Relaxed point defects in WSiO5 (Pnma)

Each is one defect in a periodic cell, named by the atoms that it adds and removes. Nearby atoms may have rearranged, and its site needn't be the most stable one. Unless it was free, the lattice is the bulk crystal's, which may come from another functional.

One O vacancy (O79Si16W16, net moment 2 μB), relaxed in r2SCAN:
111
Lattice="0 10.654 6.665 0 21.308 0 -11.3148 -10.654 -13.3299" pbc="T T T"
W -10.603 -3.951 -12.215
W -10.602 1.306 -12.174
W -10.594 6.601 -12.179
W -10.493 -9.071 -12.004
O -10.028 10.581 -11.206
O -9.925 5.284 -11.061
O -9.914 7.981 -11.062
O -10.02 -2.624 -10.999
O -9.864 -0.01 -11.021
O -9.92 2.661 -11.011
O -9.884 -7.866 -10.866
O -9.962 -5.263 -10.933
Si -9.555 -1.324 -10.162
Si -9.558 3.964 -10.171
Si -9.593 9.331 -10.247
Si -9.5 -6.465 -10.015
O -10.431 9.39 -8.868
O -10.438 -1.321 -8.781
O -10.416 4 -8.801
O -10.315 14.698 -8.65
O -7.016 -5.323 -7.685
O -7.046 -2.682 -7.693
O -7.105 -0.001 -7.703
O -7.11 2.641 -7.71
O -7.057 5.334 -7.686
O -7.144 7.984 -7.748
O -7.119 10.677 -7.727
O -7.027 13.314 -7.707
Si -7.398 6.666 -6.863
Si -7.421 12.002 -6.865
Si -7.422 17.304 -6.87
Si -7.384 1.32 -6.843
O -11.284 2.524 -6.658
O -11.267 7.962 -6.723
O -11.249 5.24 -6.646
O -9.004 12.03 -6.502
O -9.021 17.303 -6.547
O -8.965 1.358 -6.39
O -8.968 6.638 -6.436
O -6.5 1.334 -5.489
O -6.538 6.712 -5.494
O -6.563 11.96 -5.49
O -6.638 17.306 -5.45
W -4.903 1.314 -4.452
W -4.943 6.668 -4.476
W -4.967 11.992 -4.473
W -5.028 17.311 -4.477
O -3.323 6.642 -3.498
O -3.327 12.038 -3.512
O -3.388 17.245 -3.497
O -3.299 1.26 -3.425
O -5.657 0 -3.332
O -5.622 2.664 -3.331
O -5.63 5.338 -3.339
O -5.636 7.998 -3.327
O -5.657 10.654 -3.332
O -5.678 13.31 -3.338
O -5.685 15.97 -3.326
O -5.693 18.644 -3.334
O -7.927 4.063 -3.168
O -7.988 9.27 -3.153
O -7.991 14.666 -3.167
O -8.016 20.048 -3.24
W -6.287 3.997 -2.188
W -6.348 9.316 -2.192
W -6.371 14.64 -2.189
W -6.412 19.994 -2.213
O -4.677 4.002 -1.215
O -4.752 9.348 -1.175
O -4.777 14.596 -1.171
O -4.815 19.974 -1.176
O -2.35 19.95 -0.275
O -2.311 9.278 -0.163
O -2.347 14.67 -0.229
O -2.294 4.005 -0.118
O 0 10.654 0
O -0.065 16.068 -0.019
O -0.031 18.784 -0.007
O -0.048 13.346 0.058
Si -3.893 4.004 0.205
Si -3.894 9.306 0.2
Si -3.916 14.642 0.198
Si -3.931 19.988 0.178
O -4.288 7.994 1.042
O -4.258 15.974 1.022
O -4.205 18.667 1.045
O -4.21 21.309 1.038
O -4.269 23.99 1.028
O -4.299 26.631 1.02
O -4.196 10.631 1.062
O -4.17 13.324 1.083
O -1 6.61 1.985
O -0.899 17.308 2.136
O -0.877 22.629 2.116
O -0.884 11.918 2.203
Si -1.814 27.773 3.35
Si -1.756 17.344 3.506
Si -1.759 22.632 3.497
Si -1.721 11.977 3.582
O -1.431 29.174 4.201
O -1.394 18.647 4.346
O -1.295 23.932 4.334
O -1.353 26.571 4.268
O -1.401 13.327 4.397
O -1.389 16.024 4.396
O -1.451 21.318 4.356
O -1.287 10.727 4.541
W -0.821 30.378 5.339
W -0.721 14.707 5.514
W -0.713 20.002 5.509
W -0.711 25.259 5.55
